Relaxed crystal structures

Zr5NbN6 (C2/m), relaxed in r2SCAN:
{"group": "C2/m", "cell": {"a": 5.585, "b": 9.674, "c": 5.572, "beta": 109.4}, "sites": [["Nb", "2a", 0, 0, 0], ["Zr", "2d", 0, 0.5, 0.5], ["Zr", "4g", 0, 0.3343, 0], ["Zr", "4h", 0, 0.1635, 0.5], ["N", "4i", 0.2526, 0, 0.7484], ["N", "8j", 0.2481, 0.3313, 0.7487]]}

Zr5TiN6 (C2/m), relaxed in r2SCAN:
{"group": "C2/m", "cell": {"a": 5.564, "b": 9.62, "c": 5.551, "beta": 109.47}, "sites": [["Ti", "2a", 0, 0, 0], ["Zr", "2d", 0, 0.5, 0.5], ["Zr", "4g", 0, 0.3337, 0], ["Zr", "4h", 0, 0.1649, 0.5], ["N", "4i", 0.2452, 0, 0.7542], ["N", "8j", 0.2551, 0.3364, 0.7553]]}

Zr5NbN6 (P-3m1), no spin, relaxed in r2SCAN:
{"group": "P-3m1", "cell": {"a": 3.224, "c": 15.751}, "sites": [["Nb", "1a", 0, 0, 0], ["Zr", "2d", "1/3", "2/3", 0.162], ["Zr", "2d", "1/3", "2/3", 0.6683], ["Zr", "1b", 0, 0, 0.5], ["N", "2d", "1/3", "2/3", 0.9205], ["N", "2c", 0, 0, 0.2458], ["N", "2d", "1/3", "2/3", 0.4157]]}

Hf2Zr5NbN8 (Immm), relaxed in r2SCAN:
{"group": "Immm", "cell": {"a": 6.451, "b": 6.422, "c": 9.103}, "sites": [["Nb", "2a", 0, 0, 0], ["Hf", "2c", 0.5, 0.5, 0], ["Hf", "2b", 0, 0.5, 0.5], ["Zr", "2d", 0.5, 0, 0.5], ["Zr", "8k", 0.25, 0.25, 0.25], ["N", "8n", 0.2585, 0.2515, 0], ["N", "4i", 0, 0, 0.2552], ["N", "4j", 0.5, 0, 0.2462]]}

Zr5NbN6 (C2/m), no spin, relaxed in r2SCAN:
{"group": "C2/m", "cell": {"a": 10.187, "b": 4.553, "c": 6.456, "beta": 108.45}, "sites": [["Nb", "2a", 0, 0, 0], ["Zr", "2c", 0, 0, 0.5], ["Zr", "4i", 0.3382, 0, 0.6723], ["Zr", "4i", 0.3305, 0, 0.1629], ["N", "2b", 0, 0.5, 0], ["N", "2d", 0, 0.5, 0.5], ["N", "4i", 0.1689, 0, 0.3374], ["N", "4i", 0.1674, 0, 0.8306]]}

Zr5TiN6 (P-3m1), relaxed in r2SCAN:
{"group": "P-3m1", "cell": {"a": 3.207, "c": 15.677}, "sites": [["Ti", "1a", 0, 0, 0], ["Zr", "2d", "1/3", "2/3", 0.1587], ["Zr", "2d", "1/3", "2/3", 0.6702], ["Zr", "1b", 0, 0, 0.5], ["N", "2d", "1/3", "2/3", 0.925], ["N", "2c", 0, 0, 0.2439], ["N", "2d", "1/3", "2/3", 0.4147]]}

PaZr5N6 (C2/m), relaxed in r2SCAN:
{"group": "C2/m", "cell": {"a": 5.7, "b": 9.891, "c": 5.686, "beta": 109.17}, "sites": [["Pa", "2a", 0, 0, 0], ["Zr", "2d", 0, 0.5, 0.5], ["Zr", "4g", 0, 0.3306, 0], ["Zr", "4h", 0, 0.1729, 0.5], ["N", "4i", 0.2518, 0, 0.7471], ["N", "8j", 0.2468, 0.3329, 0.7451]]}

Zr2MoTc (Fm-3m), relaxed in PBEsol:
{"group": "Fm-3m", "cell": {"a": 6.543}, "sites": [["Mo", "4a", 0, 0, 0], ["Tc", "4b", 0.5, 0.5, 0.5], ["Zr", "8c", 0.25, 0.25, 0.25]]}

Zr5TiN6 (C2/m), no spin, relaxed in r2SCAN:
{"group": "C2/m", "cell": {"a": 10.64, "b": 3.208, "c": 9.072, "beta": 115.24}, "sites": [["Ti", "2a", 0, 0, 0], ["Zr", "2c", 0, 0, 0.5], ["Zr", "4i", 0.3334, 0, 0.163], ["Zr", "4i", 0.3361, 0, 0.6722], ["N", "4i", -0.0016, 0, 0.2433], ["N", "4i", 0.3322, 0, 0.4157], ["N", "4i", 0.3403, 0, 0.9204]]}

ScZr4NbN6 (C2/m), relaxed in PBEsol:
{"group": "C2/m", "cell": {"a": 5.52, "b": 9.552, "c": 5.519, "beta": 109.4}, "sites": [["Nb", "2a", 0, 0, 0], ["Sc", "2d", 0, 0.5, 0.5], ["Zr", "4g", 0, 0.3364, 0], ["Zr", "4h", 0, 0.1651, 0.5], ["N", "4i", 0.2533, 0, 0.7443], ["N", "8j", 0.2483, 0.3341, 0.7501]]}
